Relaxed point defects in Ga2Si2O7 (C2/c)

Each is one defect in a periodic cell, named by the atoms that it adds and removes. Nearby atoms may have rearranged, and its site needn't be the most stable one. Unless it was free, the lattice is the bulk crystal's, which may come from another functional.

O in place of one Si atom (Ga16O57Si15, charge +2), loosely relaxed in r2SCAN:
88
Lattice="3.5027 0 -8.8838 6.9484 -7.9185 -0.1278 -6.9484 -7.9185 0.1278" pbc="T T T"
Ga 9.207 -8.586 -8.846
Ga 5.565 -4.524 -8.762
Ga 5.643 -12.419 -8.706
Ga 2.002 -8.519 -8.71
O 7.372 -4.853 -8.054
O 4.185 -11.063 -8.037
O 4.497 -3.295 -7.981
O 3.887 -8.811 -7.89
O 0.998 -7.279 -7.872
O 0.456 -4.687 -7.886
O -2.997 -8.616 -7.751
O 7.797 -7.544 -7.843
O 4.984 -6.121 -7.719
O 1.451 -10.069 -7.645
O -1.97 -6.015 -7.567
O 1.667 -2.164 -7.631
O 4.46 -9.959 -7.283
O 6.75 -8.433 -7.235
Si 7.969 -5.984 -7.067
Si 1.136 -5.927 -7.038
Si -2.341 -9.91 -6.938
O 2.59 -13.705 -6.744
O 2.651 -5.51 -6.668
Si 7.712 -9.663 -6.456
O -0.837 -9.504 -6.534
Si 4.136 -13.91 -6.274
Si 4.168 -5.95 -6.285
Si 0.681 -9.931 -6.191
O 3.572 -10.07 -5.75
O 7.193 -6.137 -5.669
O 0.051 -2.987 -5.695
O 3.765 -2.138 -5.66
O 0.293 -5.993 -5.617
O 4.725 -12.593 -5.508
O 4.858 -4.706 -5.458
O 0.796 -11.306 -5.373
O 1.323 -8.652 -5.371
O 4.258 -7.29 -5.431
O 1.499 -0.757 -5.274
O -2.603 -7.275 -5.233
Ga 3.098 -8.437 -4.675
Ga -0.438 -4.474 -4.658
Ga -0.346 -12.449 -4.525
Ga -3.695 -8.477 -4.427
Ga 3.852 -11.344 -4.316
Ga 7.413 -7.398 -4.251
Ga 3.902 -3.427 -4.288
Ga 0.363 -7.348 -4.233
O 6.226 -8.596 -3.599
O 2.664 -4.583 -3.624
O 2.766 -12.53 -3.478
O -0.754 -8.567 -3.461
O 2.156 -7.175 -3.511
O -1.295 -11.183 -3.399
O -1.334 -3.287 -3.413
O 3.247 -9.768 -3.294
O -4.725 -7.206 -3.3
O -0.275 -5.801 -3.205
O -0.201 -13.742 -3.125
O -3.645 -9.782 -3.073
Si 2.793 -5.89 -2.702
Si -0.649 -9.899 -2.591
Si -0.624 -2.029 -2.63
Si -4.081 -5.94 -2.478
O 4.325 -6.212 -2.256
O 0.901 -2.425 -2.26
O 0.875 -10.306 -2.216
O -2.579 -6.367 -2.053
Si 2.395 -9.895 -1.871
Si 5.866 -5.906 -1.869
Si -1.039 -5.968 -1.752
Si 2.411 -2.011 -1.827
O 5.473 -9.815 -1.345
O 1.932 -5.781 -1.294
O 1.988 -13.714 -1.212
O -1.51 -9.79 -1.191
O 2.513 -8.539 -1.032
O 6.47 -7.178 -0.982
O 3.074 -3.283 -1.006
O 3.036 -11.109 -0.932
O -0.396 -7.257 -0.883
O -0.912 -4.648 -0.86
O -0.899 -12.519 -0.83
O -4.476 -8.607 -0.797
Ga 1.401 -7.357 -0.261
Ga -2.074 -3.453 -0.153
Ga -2.118 -11.369 -0.137
Ga -5.564 -7.352 -0.062

O in place of one Si atom (Ga16O57Si15, charge +1, atomic moments summing to 0.9 μB), loosely relaxed in r2SCAN:
88
Lattice="3.5027 0 -8.8838 6.9484 -7.9185 -0.1278 -6.9484 -7.9185 0.1278" pbc="T T T"
Ga 9.212 -8.594 -8.836
Ga 5.566 -4.532 -8.753
Ga 5.61 -12.381 -8.719
Ga 2.068 -8.527 -8.684
O 4.202 -11.124 -8.207
O 3.94 -8.821 -8.065
O 7.375 -4.857 -8.059
O 4.494 -3.303 -7.971
O 1.033 -7.28 -7.873
O 0.437 -4.698 -7.894
O 7.841 -7.539 -7.811
O 1.448 -10.067 -7.653
O -2.995 -8.624 -7.745
O 4.975 -6.11 -7.706
O -1.962 -6.027 -7.566
O 1.656 -2.168 -7.623
O 4.591 -9.974 -7.511
O 6.773 -8.415 -7.214
Si 7.982 -5.97 -7.062
Si 1.124 -5.925 -7.036
Si -2.336 -9.918 -6.932
O 2.601 -13.696 -6.746
O 2.637 -5.484 -6.663
O -0.835 -9.516 -6.54
Si 7.703 -9.679 -6.444
Si 4.147 -13.906 -6.276
Si 4.148 -5.951 -6.278
Si 0.693 -9.938 -6.194
O 3.416 -10.109 -5.65
O 7.207 -6.135 -5.665
O 0.067 -3.001 -5.663
O 0.28 -5.995 -5.617
O 3.777 -2.144 -5.647
O 4.716 -12.601 -5.492
O 0.777 -11.326 -5.394
O 1.279 -8.651 -5.361
O 4.216 -7.289 -5.43
O 4.852 -4.716 -5.438
O 1.5 -0.765 -5.27
O -2.609 -7.282 -5.244
Ga 3.095 -8.502 -4.687
Ga -0.471 -4.474 -4.652
Ga -0.348 -12.453 -4.521
Ga -3.687 -8.479 -4.417
Ga 3.805 -11.305 -4.314
Ga 3.909 -3.434 -4.266
Ga 0.354 -7.352 -4.237
Ga 7.424 -7.402 -4.249
O 6.246 -8.599 -3.585
O 2.687 -4.6 -3.593
O 2.732 -12.514 -3.478
O -0.793 -8.555 -3.465
O 2.135 -7.188 -3.51
O -1.275 -11.172 -3.396
O -1.357 -3.286 -3.4
O -4.716 -7.195 -3.298
O 3.299 -9.721 -3.202
O -0.281 -5.791 -3.212
O -0.207 -13.749 -3.123
O -3.647 -9.787 -3.068
Si 2.786 -5.926 -2.691
Si -0.639 -9.879 -2.584
Si -0.628 -2.042 -2.626
Si -4.093 -5.916 -2.476
O 4.322 -6.262 -2.267
O 0.903 -2.454 -2.274
O 0.898 -10.219 -2.205
O -2.587 -6.331 -2.063
Si 5.852 -5.928 -1.872
Si 2.431 -9.845 -1.828
Si -1.043 -5.955 -1.756
Si 2.401 -2.02 -1.825
O 5.504 -9.823 -1.324
O 1.931 -5.786 -1.281
O 1.978 -13.7 -1.211
O -1.516 -9.78 -1.195
O 2.581 -8.492 -0.993
O 6.468 -7.181 -0.968
O 3.069 -3.278 -0.993
O -0.939 -12.526 -0.863
O 3.061 -11.089 -0.93
O -0.397 -7.237 -0.912
O -0.908 -4.639 -0.858
O -4.507 -8.607 -0.814
Ga 1.388 -7.381 -0.232
Ga -2.111 -11.356 -0.137
Ga -5.565 -7.343 -0.056
Ga -2.087 -3.46 -0.15
